Relaxed structures from a DFT study of an adatom of Cl on free-standing monolayer GaSe

They can include metastable forms and reference structures, such as a clean host or a free molecule. Learned potentials proposed many of the starting structures, and made any amorphous part.

A slab (ClGa72Se72, net moment 1 μB), relaxed in HSE06:
145
Lattice="22.6561 0 0 -11.328 19.6207 0 0 0 21" pbc="T T F"
Se 0 2.205 6.748
Se 3.774 2.179 6.743
Se 7.551 2.182 6.728
Se 11.328 2.18 6.724
Se 15.105 2.182 6.728
Se 18.882 2.179 6.743
Se -1.891 5.447 6.747
Se 1.891 5.447 6.747
Se 5.665 5.448 6.728
Se 16.991 5.448 6.728
Se 9.441 5.451 6.722
Se 13.216 5.451 6.723
Se -3.775 8.722 6.723
Se 0 8.718 6.728
Se 3.776 8.722 6.723
Se 7.552 8.721 6.724
Se 11.328 8.72 6.723
Se 15.104 8.721 6.724
Se -5.663 11.99 6.723
Se -1.888 11.99 6.727
Se 1.888 11.99 6.728
Se 5.663 11.99 6.723
Se 9.442 11.991 6.729
Se 13.214 11.991 6.728
Se -7.556 15.26 6.747
Se -3.778 15.262 6.728
Se 0 15.261 6.727
Se 3.778 15.262 6.728
Se 7.556 15.26 6.747
Se 11.328 15.263 6.744
Se -9.419 18.519 6.748
Se -5.665 18.535 6.746
Se -1.887 18.53 6.723
Se 1.887 18.53 6.723
Se 5.666 18.535 6.747
Se 9.419 18.518 6.748
Ga 0 0 7.893
Ga 3.78 0.004 7.902
Ga 7.562 0.003 7.883
Ga 11.328 -0.001 7.877
Ga 15.095 0.003 7.883
Ga 18.876 0.004 7.903
Ga 1.893 3.272 7.902
Ga 5.667 3.272 7.887
Ga 9.442 3.272 7.878
Ga 13.215 3.272 7.878
Ga 16.989 3.272 7.887
Ga 20.763 3.272 7.903
Ga 0 6.544 7.891
Ga 3.784 6.547 7.883
Ga 7.555 6.541 7.878
Ga 11.328 6.54 7.876
Ga 15.102 6.541 7.878
Ga 18.873 6.547 7.883
Ga -5.663 9.811 7.877
Ga -1.888 9.81 7.88
Ga 1.889 9.81 7.88
Ga 5.663 9.811 7.877
Ga 9.441 9.808 7.878
Ga 13.215 9.808 7.878
Ga -3.776 13.08 7.88
Ga 0 13.081 7.88
Ga 3.777 13.08 7.881
Ga 7.55 13.071 7.883
Ga 11.328 13.077 7.887
Ga 15.106 13.071 7.883
Ga -5.661 16.349 7.891
Ga 5.661 16.349 7.891
Ga 9.441 16.346 7.903
Ga 13.215 16.346 7.903
Ga -1.888 16.351 7.88
Ga 1.888 16.351 7.88
Ga 7.564 0.001 10.337
Ga 11.328 -0.001 10.334
Ga 15.092 0.001 10.337
Ga 5.676 3.277 10.344
Ga 9.443 3.273 10.334
Ga 13.213 3.273 10.334
Ga 16.981 3.277 10.344
Ga 0 6.542 10.345
Ga 7.556 6.542 10.334
Ga 11.328 6.54 10.332
Ga 15.101 6.542 10.334
Ga -3.783 6.55 10.337
Ga 3.783 6.55 10.337
Ga -5.663 9.811 10.334
Ga -1.888 9.81 10.337
Ga 1.888 9.81 10.337
Ga 5.663 9.811 10.334
Ga 9.441 9.807 10.334
Ga 13.216 9.807 10.334
Ga -7.547 13.07 10.337
Ga -3.776 13.08 10.337
Ga 0 13.081 10.336
Ga 3.776 13.08 10.337
Ga 7.547 13.07 10.337
Ga 11.328 13.067 10.344
Ga -5.662 16.35 10.344
Ga 5.662 16.35 10.345
Ga -1.888 16.351 10.337
Ga 1.888 16.351 10.337
Ga 3.782 0.028 10.358
Ga 18.874 0.028 10.359
Ga 1.916 3.261 10.358
Ga 20.741 3.261 10.358
Ga 9.462 16.332 10.359
Ga 13.195 16.332 10.358
Se 3.794 2.191 11.523
Se 7.56 2.182 11.492
Se 11.328 2.18 11.486
Se 15.096 2.182 11.492
Se 18.862 2.191 11.524
Se -1.901 5.462 11.487
Se 1.901 5.462 11.487
Se 5.67 5.457 11.492
Se 9.442 5.452 11.487
Se 13.214 5.452 11.487
Se 16.987 5.457 11.492
Se -3.778 8.726 11.492
Se 0 8.724 11.493
Se 3.779 8.726 11.492
Se 7.552 8.72 11.486
Se 11.328 8.718 11.487
Se 15.104 8.721 11.486
Se -5.66 11.986 11.491
Se -1.887 11.991 11.488
Se 1.887 11.991 11.488
Se 5.66 11.986 11.492
Se 9.438 11.983 11.492
Se 13.219 11.983 11.492
Se -7.548 15.244 11.487
Se 7.549 15.244 11.487
Se 11.328 15.24 11.524
Se -3.773 15.259 11.493
Se 0 15.26 11.488
Se 3.773 15.259 11.493
Se -5.647 18.536 11.487
Se -1.882 18.53 11.491
Se 1.882 18.53 11.492
Se 5.648 18.536 11.487
Se 0 2.386 11.642
Se -9.261 18.428 11.642
Se 9.261 18.428 11.643
Ga 0 0 12.102
Cl 0 0 14.278

A slab (ClGa72Se72, net moment 1 μB), relaxed in HSE06:
145
Lattice="22.6561 0 0 -11.328 19.6207 0 0 0 21" pbc="T T F"
Se -1.905 5.515 6.725
Se 1.905 5.515 6.725
Se 0 2.24 6.789
Se 3.811 2.159 6.785
Se 7.564 2.185 6.828
Se 11.328 2.185 6.835
Se 15.092 2.185 6.828
Se 18.846 2.159 6.785
Se 5.67 5.458 6.824
Se 9.444 5.458 6.83
Se 13.213 5.458 6.83
Se 16.986 5.458 6.824
Se -3.788 8.746 6.819
Se 3.788 8.746 6.819
Se 7.557 8.734 6.833
Se 11.328 8.731 6.839
Se 15.099 8.734 6.833
Se 0 8.752 6.807
Se -5.67 12.008 6.839
Se -1.892 12.011 6.829
Se 1.892 12.011 6.829
Se 5.67 12.008 6.839
Se -3.781 15.272 6.844
Se 0 15.272 6.842
Se 3.781 15.272 6.844
Se -9.423 18.536 6.842
Se -1.886 18.535 6.836
Se 1.886 18.535 6.836
Se 9.424 18.536 6.842
Se 9.446 12.005 6.851
Se 13.211 12.005 6.851
Se -7.567 15.277 6.882
Se 7.567 15.278 6.882
Se 11.328 15.285 6.895
Se -5.668 18.54 6.874
Se 5.668 18.54 6.874
Ga 1.932 3.335 7.857
Ga 20.724 3.335 7.857
Ga 0 6.549 7.911
Ga 3.757 0.007 8.007
Ga 7.563 0.011 7.994
Ga 11.328 0.005 7.99
Ga 15.093 0.011 7.994
Ga 18.899 0.007 8.007
Ga 0 0.057 8.035
Ga 5.667 3.269 7.965
Ga 9.443 3.279 7.986
Ga 13.213 3.279 7.986
Ga 16.99 3.269 7.965
Ga 11.328 6.549 7.987
Ga -3.771 6.558 7.952
Ga 3.771 6.558 7.952
Ga 7.556 6.55 7.98
Ga 15.1 6.55 7.98
Ga -5.67 9.826 7.985
Ga -1.893 9.827 7.969
Ga 1.893 9.827 7.969
Ga 5.67 9.826 7.986
Ga 9.442 9.82 7.995
Ga 13.214 9.82 7.995
Ga -7.555 13.085 8.007
Ga -3.779 13.092 7.994
Ga 0 13.09 7.987
Ga 3.779 13.092 7.994
Ga 7.555 13.085 8.007
Ga 11.328 13.091 8.016
Ga -9.443 16.392 8.037
Ga -5.662 16.356 8.014
Ga -1.89 16.359 7.996
Ga 1.89 16.359 7.996
Ga 5.662 16.356 8.014
Ga 9.443 16.392 8.037
Ga 2.01 3.32 10.306
Ga 20.646 3.32 10.306
Ga 7.563 0.008 10.446
Ga 11.328 0.003 10.447
Ga 15.094 0.008 10.446
Ga 5.675 3.272 10.425
Ga 9.442 3.278 10.442
Ga 13.214 3.278 10.442
Ga 16.981 3.272 10.425
Ga -3.76 6.535 10.414
Ga 0 6.525 10.375
Ga 3.76 6.535 10.414
Ga 7.553 6.547 10.435
Ga 11.328 6.545 10.444
Ga 15.104 6.547 10.435
Ga -5.661 9.809 10.441
Ga -1.888 9.811 10.423
Ga 1.888 9.811 10.423
Ga 5.661 9.809 10.441
Ga 0 13.082 10.443
Ga 3.749 0.018 10.476
Ga 18.907 0.018 10.476
Ga 9.439 9.811 10.452
Ga 13.217 9.811 10.452
Ga -7.546 13.071 10.46
Ga -3.774 13.083 10.451
Ga 3.774 13.083 10.451
Ga 7.546 13.071 10.46
Ga 11.328 13.069 10.472
Ga -5.662 16.352 10.466
Ga -1.889 16.355 10.453
Ga 1.889 16.355 10.453
Ga 5.662 16.352 10.466
Ga 9.461 16.356 10.498
Ga 13.195 16.356 10.498
Se 0 1.918 10.697
Se 3.766 2.21 11.594
Se 7.552 2.191 11.596
Se 11.328 2.187 11.596
Se 15.104 2.191 11.596
Se 18.891 2.21 11.594
Se -1.864 5.425 11.559
Se 1.864 5.425 11.559
Se 5.653 5.454 11.57
Se 9.437 5.457 11.595
Se 13.219 5.457 11.595
Se 17.003 5.454 11.57
Se -3.766 8.708 11.578
Se 0 8.696 11.551
Se 3.766 8.708 11.578
Se 7.547 8.719 11.597
Se 11.328 8.72 11.602
Se 15.109 8.719 11.597
Se -5.654 11.981 11.607
Se -1.884 11.983 11.593
Se 1.884 11.983 11.593
Se 5.654 11.981 11.607
Se 9.435 11.983 11.618
Se 13.221 11.983 11.618
Se -7.546 15.245 11.611
Se 7.546 15.245 11.611
Se 11.328 15.243 11.647
Se -3.77 15.26 11.613
Se 0 15.26 11.6
Se 3.77 15.26 11.613
Se -5.656 18.548 11.594
Se -1.884 18.536 11.606
Se 1.884 18.536 11.606
Se 5.656 18.548 11.594
Se -9.258 18.42 11.842
Se 9.258 18.42 11.843
Ga 0 0.034 12.194
Cl 0.001 0.597 14.275

A slab (ClGa72Se72, charge -1), relaxed in HSE06:
145
Lattice="22.6561 0 0 -11.328 19.6207 0 0 0 21" pbc="T T F"
Se 0 2.144 6.727
Se 7.547 2.181 6.736
Se 11.328 2.18 6.737
Se 15.109 2.181 6.735
Se 5.662 5.445 6.736
Se 16.994 5.445 6.735
Se 9.44 5.45 6.735
Se 13.217 5.45 6.734
Se -3.776 8.722 6.73
Se 0 8.722 6.732
Se 3.776 8.722 6.73
Se 7.552 8.721 6.737
Se 11.328 8.721 6.734
Se 15.105 8.721 6.736
Se -5.663 11.99 6.73
Se -1.888 11.99 6.735
Se 1.888 11.99 6.735
Se 5.663 11.99 6.73
Se 9.443 11.995 6.735
Se 13.213 11.995 6.735
Se -3.775 15.26 6.732
Se 0 15.261 6.735
Se 3.774 15.26 6.731
Se -9.472 18.55 6.73
Se -1.887 18.53 6.73
Se 1.887 18.53 6.73
Se 9.472 18.549 6.728
Se 3.762 2.172 6.764
Se 18.894 2.172 6.763
Se -1.891 5.446 6.752
Se 1.892 5.446 6.753
Se -7.558 15.26 6.753
Se 7.557 15.26 6.752
Se 11.328 15.277 6.764
Se -5.666 18.536 6.753
Se 5.666 18.536 6.752
Ga -1.818 3.231 7.874
Ga 1.819 3.231 7.874
Ga 5.646 3.259 7.891
Ga 9.434 3.267 7.885
Ga 13.223 3.267 7.885
Ga 17.011 3.259 7.89
Ga -3.772 6.539 7.886
Ga 0 6.535 7.886
Ga 3.772 6.539 7.886
Ga 7.546 6.536 7.885
Ga 11.328 6.541 7.884
Ga 15.111 6.536 7.885
Ga -5.659 9.813 7.883
Ga -1.887 9.807 7.884
Ga 1.887 9.807 7.885
Ga 5.659 9.813 7.884
Ga 9.44 9.818 7.885
Ga 13.216 9.818 7.885
Ga -7.551 13.085 7.886
Ga -3.778 13.083 7.884
Ga 0 13.08 7.885
Ga 3.778 13.083 7.884
Ga 7.551 13.085 7.886
Ga 11.328 13.102 7.89
Ga -9.439 16.43 7.875
Ga -5.669 16.353 7.886
Ga -1.892 16.351 7.885
Ga 1.891 16.351 7.884
Ga 5.668 16.353 7.886
Ga 9.439 16.431 7.874
Ga -7.62 19.58 7.875
Ga -3.779 19.618 7.886
Ga 0 19.616 7.884
Ga 3.779 19.618 7.886
Ga 7.621 19.58 7.874
Ga -0.002 0.002 8.438
Ga 3.748 0.01 10.338
Ga 7.556 -0.001 10.338
Ga 15.1 -0.001 10.338
Ga 18.909 0.009 10.337
Ga 1.882 3.24 10.338
Ga 20.775 3.24 10.338
Ga 5.662 3.269 10.345
Ga 9.436 3.268 10.341
Ga 13.22 3.268 10.341
Ga 16.995 3.269 10.344
Ga -3.777 6.544 10.338
Ga 0 6.536 10.34
Ga 3.777 6.544 10.338
Ga 7.548 6.538 10.341
Ga 11.328 6.541 10.34
Ga 15.108 6.538 10.341
Ga -5.659 9.813 10.34
Ga -1.887 9.808 10.341
Ga 1.887 9.808 10.342
Ga 5.659 9.813 10.34
Ga 9.44 9.815 10.341
Ga 13.216 9.815 10.341
Ga -7.549 13.078 10.338
Ga -3.777 13.083 10.341
Ga 0 13.08 10.34
Ga 3.778 13.083 10.341
Ga 7.549 13.078 10.338
Ga 11.328 13.083 10.345
Ga -5.667 16.353 10.34
Ga -1.891 16.351 10.342
Ga 1.891 16.351 10.341
Ga 5.667 16.353 10.34
Ga 9.462 16.371 10.338
Ga 13.194 16.371 10.338
Ga 0 19.616 10.34
Se 3.78 2.182 11.505
Se 7.555 2.18 11.498
Se 11.328 2.179 11.489
Se 15.102 2.18 11.497
Se 18.877 2.182 11.504
Se -1.898 5.454 11.479
Se 1.898 5.454 11.479
Se 5.665 5.453 11.498
Se 9.441 5.451 11.492
Se 13.216 5.451 11.491
Se 16.991 5.452 11.497
Se -3.777 8.724 11.496
Se 0 8.722 11.496
Se 3.777 8.724 11.496
Se 7.551 8.721 11.489
Se 11.328 8.72 11.491
Se 15.105 8.721 11.489
Se -5.661 11.988 11.495
Se -1.888 11.991 11.491
Se 1.888 11.991 11.491
Se 5.661 11.988 11.496
Se 9.438 11.989 11.497
Se 13.218 11.989 11.497
Se -7.554 15.25 11.48
Se 7.553 15.25 11.479
Se -3.775 15.26 11.496
Se 0 15.26 11.491
Se 3.774 15.26 11.496
Se 11.328 15.257 11.505
Se -5.655 18.538 11.48
Se -1.884 18.529 11.496
Se 1.884 18.529 11.496
Se 5.655 18.538 11.479
Se 0.001 2.407 11.709
Se -9.244 18.418 11.709
Se 9.244 18.418 11.709
Ga 0 0 12.066
Cl 0 0.001 14.273

A slab (ClGa72Se72, charge +1), relaxed in rev-vdW-DF2:
145
Lattice="22.7553 0 0 -11.3777 19.7067 0 0 0 21" pbc="T T F"
Se 0 2.355 6.901
Se -1.943 5.609 6.963
Se 1.943 5.609 6.963
Se 3.878 2.131 7.096
Se 18.877 2.131 7.094
Se 0 8.833 7.114
Se 7.61 2.183 7.203
Se 11.377 2.188 7.214
Se 15.144 2.183 7.201
Se 5.717 5.485 7.164
Se 9.492 5.479 7.204
Se 13.262 5.48 7.203
Se 17.038 5.485 7.163
Se -3.827 8.816 7.162
Se 3.826 8.816 7.162
Se 7.603 8.784 7.21
Se 11.378 8.777 7.232
Se 15.152 8.784 7.211
Se -5.718 12.09 7.239
Se -1.91 12.087 7.198
Se 1.91 12.087 7.197
Se 5.718 12.09 7.238
Se -0.001 15.347 7.23
Se -1.9 18.612 7.228
Se 1.899 18.612 7.227
Se 9.496 12.076 7.277
Se 13.259 12.076 7.278
Se -7.642 15.394 7.342
Se -3.819 15.351 7.254
Se 3.819 15.351 7.253
Se 7.642 15.393 7.339
Se -5.712 18.613 7.285
Se 5.712 18.613 7.281
Se 11.378 15.371 7.362
Se -9.533 18.684 7.463
Se 9.533 18.684 7.461
Ga 1.985 3.408 8.032
Ga 20.77 3.407 8.029
Ga 0 6.606 8.192
Ga 0 0.345 8.282
Ga 5.711 3.294 8.338
Ga 17.045 3.294 8.336
Ga -3.81 6.61 8.291
Ga 3.81 6.611 8.292
Ga -1.906 9.883 8.335
Ga 1.905 9.883 8.335
Ga 7.598 0.008 8.414
Ga 11.377 0.003 8.403
Ga 15.157 0.008 8.411
Ga 9.492 3.293 8.392
Ga 13.263 3.293 8.391
Ga 7.602 6.585 8.372
Ga 11.377 6.578 8.396
Ga 15.154 6.584 8.371
Ga 5.71 9.882 8.388
Ga 9.487 9.862 8.423
Ga 13.268 9.862 8.423
Ga 17.045 9.883 8.388
Ga -3.801 13.154 8.415
Ga 0 13.152 8.39
Ga 3.8 13.154 8.414
Ga -1.9 16.429 8.42
Ga 1.899 16.429 8.418
Ga 3.831 0.049 8.489
Ga 18.924 0.049 8.485
Ga 11.377 13.143 8.493
Ga 7.6 13.157 8.46
Ga 15.155 13.157 8.462
Ga -5.69 16.432 8.48
Ga 5.69 16.432 8.477
Ga 9.517 16.43 8.599
Ga 13.238 16.429 8.602
Se -0.001 1.561 10.527
Ga 2.063 3.298 10.477
Ga 20.691 3.299 10.474
Ga 0 6.535 10.654
Ga 5.691 3.28 10.804
Ga 13.272 3.29 10.849
Ga 17.064 3.28 10.802
Ga -3.766 6.529 10.755
Ga 3.765 6.53 10.756
Ga 7.585 6.566 10.83
Ga 15.17 6.566 10.829
Ga -1.891 9.834 10.792
Ga 1.891 9.834 10.792
Ga 5.677 9.825 10.846
Ga 17.078 9.826 10.846
Ga 0 13.123 10.848
Ga 7.6 -0.001 10.871
Ga 11.377 -0.001 10.862
Ga 15.155 -0.001 10.868
Ga 18.953 0.001 10.95
Ga 9.482 3.29 10.85
Ga 11.377 6.564 10.856
Ga 9.477 9.834 10.882
Ga 13.278 9.834 10.882
Ga -3.784 13.121 10.874
Ga 3.784 13.121 10.873
Ga 7.57 13.101 10.916
Ga 15.185 13.101 10.918
Ga -5.676 16.409 10.935
Ga -1.893 16.416 10.879
Ga 1.893 16.416 10.877
Ga 5.676 16.409 10.932
Ga 3.801 0.002 10.954
Ga 11.377 13.1 10.954
Ga 9.493 16.367 11.053
Ga 13.262 16.367 11.055
Se -1.823 5.347 11.849
Se 1.823 5.347 11.85
Se 0 8.674 11.919
Se 7.564 2.202 12.024
Se 11.378 2.194 12.035
Se 15.191 2.202 12.021
Se 19.047 2.249 11.977
Se 3.709 2.25 11.979
Se 5.656 5.466 11.967
Se 9.47 5.474 12.029
Se 13.285 5.473 12.028
Se 17.099 5.465 11.966
Se -3.756 8.694 11.973
Se 3.756 8.694 11.974
Se 7.567 8.734 12.036
Se 15.188 8.734 12.036
Se -1.883 11.998 12.019
Se 1.883 11.998 12.019
Se 0 15.307 12.046
Se 11.377 8.74 12.055
Se -5.659 11.996 12.061
Se 5.659 11.996 12.059
Se 9.466 12.004 12.098
Se 13.289 12.004 12.099
Se -7.545 15.273 12.132
Se -3.771 15.305 12.078
Se 3.771 15.306 12.076
Se 7.544 15.273 12.13
Se -5.658 18.623 12.092
Se -1.889 18.613 12.054
Se 1.89 18.613 12.052
Se 5.658 18.623 12.089
Se 11.377 15.261 12.218
Se -9.272 18.474 12.368
Se 9.27 18.473 12.366
Ga 11.376 19.689 12.4
Cl -0.003 1.339 14.099

A slab (ClGa72Se72, net moment 1 μB), relaxed in rev-vdW-DF2:
145
Lattice="22.7553 0 0 -11.3777 19.7067 0 0 0 21" pbc="T T F"
Se 3.791 2.189 6.731
Se 7.583 2.192 6.72
Se 11.377 2.19 6.715
Se 15.171 2.192 6.719
Se 18.963 2.189 6.73
Se -1.899 5.473 6.733
Se 1.898 5.473 6.733
Se 5.69 5.472 6.72
Se 9.482 5.474 6.713
Se 13.273 5.474 6.713
Se 17.064 5.472 6.719
Se -3.793 8.76 6.712
Se 0 8.757 6.718
Se 3.792 8.76 6.712
Se 7.585 8.758 6.715
Se 11.377 8.757 6.713
Se 15.169 8.758 6.714
Se -5.688 12.042 6.711
Se -1.897 12.043 6.716
Se 1.896 12.043 6.716
Se 5.687 12.042 6.712
Se 9.483 12.043 6.719
Se 13.27 12.043 6.719
Se -7.588 15.326 6.731
Se -3.795 15.328 6.717
Se 0 15.328 6.716
Se 3.794 15.328 6.718
Se 7.587 15.326 6.732
Se 11.377 15.328 6.73
Se -5.69 18.615 6.733
Se -1.895 18.611 6.712
Se 1.894 18.611 6.712
Se 5.689 18.614 6.733
Se 0 2.198 6.78
Se -9.475 18.608 6.78
Se 9.474 18.608 6.78
Ga 3.804 0.006 7.92
Ga 7.594 0.002 7.898
Ga 11.377 -0.001 7.893
Ga 15.16 0.002 7.898
Ga 18.95 0.005 7.919
Ga 1.907 3.292 7.919
Ga 5.691 3.286 7.904
Ga 9.483 3.287 7.895
Ga 13.272 3.286 7.895
Ga 17.064 3.285 7.904
Ga 20.847 3.292 7.919
Ga -0.001 6.572 7.906
Ga 3.799 6.576 7.899
Ga 7.587 6.569 7.895
Ga 11.377 6.569 7.893
Ga 15.167 6.569 7.894
Ga 18.955 6.576 7.898
Ga -5.689 9.854 7.892
Ga -1.897 9.853 7.895
Ga 1.897 9.853 7.896
Ga 5.688 9.854 7.893
Ga 9.482 9.851 7.895
Ga 13.272 9.851 7.894
Ga -3.794 13.137 7.895
Ga 0 13.138 7.895
Ga 3.793 13.137 7.896
Ga 7.582 13.128 7.898
Ga 11.377 13.136 7.904
Ga 15.172 13.128 7.897
Ga -5.686 16.42 7.906
Ga -1.897 16.423 7.895
Ga 1.896 16.423 7.896
Ga 5.686 16.42 7.906
Ga 9.48 16.409 7.919
Ga 13.275 16.409 7.917
Ga -0.001 0 8.028
Ga 3.806 0.03 10.376
Ga 7.598 0.001 10.354
Ga 11.377 -0.001 10.351
Ga 15.157 0.001 10.354
Ga 18.948 0.031 10.375
Ga 1.931 3.282 10.376
Ga 5.698 3.29 10.364
Ga 9.484 3.287 10.353
Ga 13.271 3.287 10.352
Ga 17.057 3.29 10.364
Ga 20.822 3.283 10.374
Ga -3.801 6.58 10.354
Ga -0.001 6.572 10.363
Ga 3.799 6.58 10.354
Ga 7.589 6.57 10.353
Ga 11.377 6.569 10.351
Ga 15.166 6.57 10.352
Ga 9.482 9.85 10.353
Ga 13.273 9.849 10.352
Ga -5.689 9.854 10.35
Ga -1.897 9.854 10.354
Ga 1.896 9.854 10.354
Ga 5.688 9.854 10.351
Ga -7.58 13.126 10.352
Ga -3.793 13.137 10.353
Ga 0 13.138 10.352
Ga 3.792 13.137 10.354
Ga 7.579 13.127 10.354
Ga 11.377 13.127 10.363
Ga -5.687 16.421 10.362
Ga -1.896 16.422 10.354
Ga 1.895 16.422 10.354
Ga 5.686 16.421 10.362
Ga 9.501 16.395 10.375
Ga 13.255 16.393 10.373
Se 7.593 2.191 11.536
Se 11.378 2.189 11.53
Se 15.162 2.191 11.535
Se -1.911 5.491 11.534
Se 1.909 5.49 11.534
Se 5.693 5.481 11.536
Se 9.483 5.475 11.533
Se 13.271 5.475 11.532
Se 17.061 5.48 11.535
Se -3.796 8.765 11.535
Se -0.001 8.763 11.536
Se 3.795 8.765 11.535
Se 7.584 8.759 11.531
Se 11.377 8.756 11.533
Se 15.17 8.759 11.53
Se -5.685 12.037 11.534
Se -1.896 12.043 11.531
Se 1.895 12.043 11.531
Se 5.684 12.038 11.535
Se 9.478 12.036 11.535
Se 13.277 12.035 11.535
Se -7.579 15.307 11.532
Se -3.789 15.325 11.535
Se 0 15.326 11.531
Se 3.788 15.325 11.536
Se 7.578 15.309 11.533
Se -5.669 18.616 11.533
Se -1.89 18.611 11.535
Se 1.889 18.611 11.535
Se 5.668 18.616 11.533
Se 3.81 2.2 11.574
Se 18.945 2.199 11.574
Se 11.378 15.307 11.573
Se -0.002 2.416 11.68
Se -9.288 18.498 11.681
Se 9.287 18.501 11.682
Ga 0.001 0.002 12.087
Cl 0.005 0.005 14.289

A slab (ClGa72Se72, charge -1), relaxed in rev-vdW-DF2:
145
Lattice="22.7553 0 0 -11.3777 19.7067 0 0 0 21" pbc="T T F"
Se 0 2.132 6.726
Se 3.778 2.182 6.738
Se 7.578 2.192 6.716
Se 11.378 2.19 6.716
Se 15.177 2.192 6.716
Se 18.978 2.182 6.737
Se -1.898 5.469 6.728
Se 1.898 5.469 6.729
Se 5.687 5.468 6.716
Se 9.481 5.474 6.715
Se 13.275 5.474 6.715
Se 17.068 5.468 6.716
Se -3.792 8.76 6.709
Se 0 8.761 6.709
Se 3.792 8.76 6.709
Se 7.585 8.759 6.716
Se 11.378 8.759 6.715
Se 15.17 8.759 6.716
Se -5.688 12.043 6.709
Se -1.896 12.044 6.713
Se 1.896 12.044 6.713
Se 5.688 12.043 6.708
Se 9.486 12.048 6.716
Se 13.269 12.048 6.716
Se -7.591 15.329 6.729
Se -3.791 15.327 6.709
Se 0 15.329 6.713
Se 3.791 15.327 6.709
Se 7.591 15.329 6.729
Se 11.378 15.344 6.737
Se -9.532 18.641 6.729
Se -5.693 18.617 6.729
Se -1.896 18.612 6.709
Se 1.896 18.612 6.709
Se 5.693 18.617 6.728
Se 9.531 18.641 6.726
Ga 15.175 -0.002 7.889
Ga -1.827 3.245 7.874
Ga 1.827 3.245 7.874
Ga 5.667 3.273 7.897
Ga 9.475 3.281 7.892
Ga 13.281 3.281 7.891
Ga 17.088 3.273 7.897
Ga -3.788 6.567 7.889
Ga 0 6.566 7.889
Ga 3.788 6.567 7.89
Ga 7.579 6.565 7.891
Ga 11.378 6.569 7.891
Ga 15.177 6.565 7.891
Ga -5.685 9.856 7.888
Ga -1.895 9.851 7.888
Ga 1.895 9.851 7.888
Ga 5.684 9.856 7.888
Ga 9.482 9.861 7.891
Ga 13.274 9.861 7.891
Ga -7.585 13.143 7.89
Ga -3.795 13.141 7.888
Ga 0 13.139 7.889
Ga 3.795 13.141 7.888
Ga 7.585 13.143 7.889
Ga 11.378 13.162 7.897
Ga -5.693 16.425 7.89
Ga -1.9 16.424 7.889
Ga 1.9 16.424 7.888
Ga 5.692 16.425 7.889
Ga -9.483 16.502 7.875
Ga 9.482 16.502 7.874
Ga -7.655 19.668 7.875
Ga -3.798 19.705 7.89
Ga 0 19.702 7.888
Ga 7.655 19.667 7.873
Ga -0.003 0.002 8.502
Ga 3.767 0.012 10.34
Ga 7.588 -0.001 10.344
Ga 15.168 -0.001 10.343
Ga 18.99 0.012 10.339
Ga 1.891 3.256 10.34
Ga 9.477 3.282 10.349
Ga 13.279 3.282 10.349
Ga 20.865 3.256 10.339
Ga -3.793 6.572 10.343
Ga 0 6.567 10.345
Ga 3.792 6.572 10.344
Ga 7.581 6.567 10.349
Ga 11.378 6.569 10.348
Ga 15.175 6.567 10.349
Ga -5.684 9.856 10.346
Ga -1.895 9.851 10.347
Ga 1.895 9.851 10.347
Ga 5.684 9.856 10.346
Ga 9.481 9.858 10.349
Ga 13.274 9.858 10.349
Ga -7.582 13.136 10.344
Ga -3.794 13.141 10.347
Ga 0 13.139 10.346
Ga 3.794 13.141 10.347
Ga 7.582 13.136 10.343
Ga -5.691 16.424 10.346
Ga -1.899 16.423 10.347
Ga 1.899 16.423 10.347
Ga 5.691 16.424 10.345
Ga 9.504 16.439 10.339
Ga 13.252 16.438 10.34
Ga 0 19.702 10.346
Ga 5.681 3.281 10.354
Ga 17.075 3.281 10.353
Ga 11.378 13.146 10.354
Se 3.792 2.19 11.542
Se 7.586 2.189 11.529
Se 11.378 2.188 11.523
Se 15.17 2.189 11.529
Se 18.964 2.19 11.541
Se -1.905 5.479 11.511
Se 1.905 5.479 11.511
Se 5.688 5.476 11.529
Se 9.482 5.475 11.526
Se 13.274 5.474 11.525
Se 17.067 5.476 11.529
Se -3.793 8.762 11.527
Se 0 8.761 11.527
Se 3.793 8.763 11.527
Se 7.583 8.76 11.522
Se 11.378 8.758 11.525
Se 15.172 8.76 11.522
Se -5.685 12.041 11.527
Se -1.896 12.044 11.522
Se 1.896 12.044 11.522
Se 5.686 12.041 11.527
Se 9.479 12.043 11.529
Se 13.276 12.043 11.529
Se -7.585 15.316 11.511
Se -3.791 15.327 11.527
Se 0 15.328 11.522
Se 3.791 15.327 11.527
Se 7.585 15.317 11.51
Se 11.378 15.328 11.543
Se -5.68 18.618 11.512
Se -1.893 18.611 11.527
Se 1.893 18.611 11.527
Se 5.681 18.618 11.51
Se 0 2.431 11.743
Se -9.272 18.49 11.74
Se 9.271 18.49 11.742
Ga 0 -0.001 12.059
Cl 11.377 19.699 14.292
